Relaxed crystal structures

Sc3C2Br (P-3m1), relaxed in r2SCAN:
{"group": "P-3m1", "cell": {"a": 3.431, "c": 9.298}, "sites": [["Sc", "1a", 0, 0, 0], ["C", "2d", "1/3", "2/3", 0.1556], ["Sc", "2d", "2/3", "1/3", 0.2631], ["Br", "1b", 0, 0, 0.5]]}

Sc4TaC4Br (R-3m), relaxed in r2SCAN:
{"group": "R-3m", "cell": {"a": 3.319, "c": 43.826}, "sites": [["Ta", "3a", 0, 0, 0], ["C", "6c", 0, 0, 0.3057], ["Sc", "6c", 0, 0, 0.3928], ["C", "6c", 0, 0, 0.0924], ["Sc", "6c", 0, 0, 0.2173], ["Br", "3b", 0, 0, 0.5]]}

Sc4TaC4I (P63/mmc), relaxed in r2SCAN:
{"group": "P6_3/mmc", "cell": {"a": 3.365, "c": 29.772}, "sites": [["Ta", "2a", 0, 0, 0], ["C", "4f", "1/3", "2/3", 0.0402], ["Sc", "4f", "2/3", "1/3", 0.0869], ["C", "4e", 0, 0, 0.135], ["Sc", "4f", "1/3", "2/3", 0.1693], ["I", "2d", "2/3", "1/3", 0.25]]}

Sc4Ti2C4NBr (P-3m1), relaxed in r2SCAN:
{"group": "P-3m1", "cell": {"a": 3.258, "c": 16.907}, "sites": [["N", "1a", 0, 0, 0], ["Sc", "2d", "1/3", "2/3", 0.0754], ["C", "2d", "2/3", "1/3", 0.1608], ["Ti", "2c", 0, 0, 0.2239], ["C", "2d", "1/3", "2/3", 0.3063], ["Sc", "2d", "2/3", "1/3", 0.3681], ["Br", "1b", 0, 0, 0.5]]}

Sc6Ta3C8Br (P-31m), relaxed in r2SCAN:
{"group": "P-31m", "cell": {"a": 5.681, "c": 8.173}, "sites": [["Br", "1a", 0, 0, 0], ["C", "2c", "1/3", "2/3", 0], ["Sc", "6k", 0.3649, 0, 0.1789], ["C", "6k", 0.6701, 0, 0.3506], ["Ta", "1b", 0, 0, 0.5], ["Ta", "2d", "1/3", "2/3", 0.5]]}
